Relaxed structures: VRh8

Films of VRh8 were cut with (100) or (110) faces. Each has the bulk's composition, and bare surfaces. Indices refer to the conventional cell of the ordered crystal (I4/mmm). On the cubic axes of the simpler crystal in which V and Rh aren't told apart, (100) is of the type {110} and (110) is of the type {100}. The in-plane lattice was held at the bulk's, and all atoms relaxed.

The (100) surface of VRh8 (I4/mmm), 8.0 Å film, relaxed in r2SCAN:
18
Lattice="8.0473 0 0 0 3.7813 0 0 0 19.717" pbc="T T F"
Rh 0 0 6.582
Rh 2.748 0 6.604
Rh 5.299 0 6.604
Rh 1.369 1.891 7.834
Rh 6.679 1.891 7.834
V 4.024 1.891 7.955
Rh 2.729 0 9.126
Rh 5.318 0 9.126
Rh 0 0 9.176
Rh 4.024 1.891 10.541
Rh 1.295 1.891 10.591
Rh 6.753 1.891 10.591
V 0 0 11.762
Rh 2.655 0 11.883
Rh 5.392 0 11.883
Rh 1.276 1.891 13.113
Rh 4.024 1.891 13.135
Rh 6.772 1.891 13.113

The (100) surface of VRh8 (I4/mmm), 8.0 Å film, relaxed in PBEsol:
18
Lattice="8.0028 0 0 0 3.7639 0 0 0 19.717" pbc="T T F"
Rh 0 0 6.597
Rh 2.729 0 6.625
Rh 5.274 0 6.625
Rh 1.356 1.882 7.847
Rh 6.647 1.882 7.847
V 4.001 1.882 7.951
Rh 2.71 0 9.138
Rh 5.293 0 9.138
Rh 0 0 9.179
Rh 4.001 1.882 10.538
Rh 1.291 1.882 10.579
Rh 6.712 1.882 10.579
V 0 0 11.766
Rh 2.646 0 11.87
Rh 5.357 0 11.87
Rh 1.273 1.882 13.092
Rh 4.001 1.882 13.12
Rh 6.73 1.882 13.092

The (100) surface of VRh8 (I4/mmm), 8.0 Å film, relaxed in r2SCAN+SOC:
18
Lattice="8.0489 0 0 0 3.7818 0 0 0 19.717" pbc="T T F"
Rh 0 0 6.581
Rh 2.748 0 6.604
Rh 5.301 0 6.604
Rh 1.369 1.891 7.833
Rh 6.68 1.891 7.833
V 4.024 1.891 7.954
Rh 2.729 0 9.127
Rh 5.319 0 9.127
Rh 0 0 9.177
Rh 4.024 1.891 10.54
Rh 1.295 1.891 10.59
Rh 6.754 1.891 10.59
V 0 0 11.763
Rh 2.656 0 11.884
Rh 5.393 0 11.884
Rh 1.276 1.891 13.113
Rh 4.024 1.891 13.136
Rh 6.773 1.891 13.113

The (110) surface of VRh8 (I4/mmm), 11.3 Å film, relaxed in r2SCAN:
18
Lattice="5.9961 0.0016 0 -1.1933 3.5881 0 0 0 22.3977" pbc="T T F"
Rh 0 0 6.562
Rh 3.62 1.204 6.554
Rh 1.182 2.386 6.554
Rh 1.747 0.581 8.357
V -0.597 1.794 8.355
Rh 3.056 3.009 8.357
Rh 0 0 10.2
Rh 3.617 1.203 10.227
Rh 1.186 2.387 10.227
Rh 1.783 0.593 12.171
Rh -0.597 1.794 12.198
Rh 3.02 2.997 12.171
V 0 0 14.043
Rh 3.652 1.215 14.041
Rh 1.151 2.375 14.041
Rh 1.779 0.592 15.843
Rh -0.597 1.794 15.836
Rh 3.024 2.998 15.843

The (110) surface of VRh8 (I4/mmm), 11.3 Å film, relaxed in PBEsol:
18
Lattice="5.9636 0 0 -1.1878 3.5716 0 0 0 22.3977" pbc="T T F"
Rh 0 0 6.587
Rh 3.599 1.197 6.576
Rh 1.177 2.375 6.576
Rh 1.746 0.581 8.374
V -0.594 1.786 8.354
Rh 3.03 2.991 8.374
Rh 0 0 10.213
Rh 3.596 1.196 10.237
Rh 1.18 2.376 10.237
Rh 1.774 0.59 12.161
Rh -0.594 1.786 12.185
Rh 3.002 2.982 12.161
V 0 0 14.044
Rh 3.624 1.205 14.024
Rh 1.152 2.366 14.024
Rh 1.771 0.589 15.821
Rh -0.594 1.786 15.811
Rh 3.005 2.983 15.821

The (110) surface of VRh8 (I4/mmm), 11.3 Å film, relaxed in r2SCAN+SOC:
18
Lattice="5.9973 0.0018 0 -1.1934 3.5885 0 0 0 22.3977" pbc="T T F"
Rh 0 0 6.56
Rh 3.621 1.204 6.553
Rh 1.183 2.386 6.553
Rh 1.748 0.581 8.356
V -0.597 1.794 8.352
Rh 3.056 3.009 8.356
Rh 0 0 10.199
Rh 3.618 1.203 10.227
Rh 1.186 2.387 10.227
Rh 1.783 0.593 12.17
Rh -0.597 1.794 12.198
Rh 3.021 2.997 12.17
V 0 0 14.046
Rh 3.653 1.215 14.041
Rh 1.151 2.376 14.041
Rh 1.779 0.592 15.845
Rh -0.597 1.794 15.838
Rh 3.025 2.999 15.845
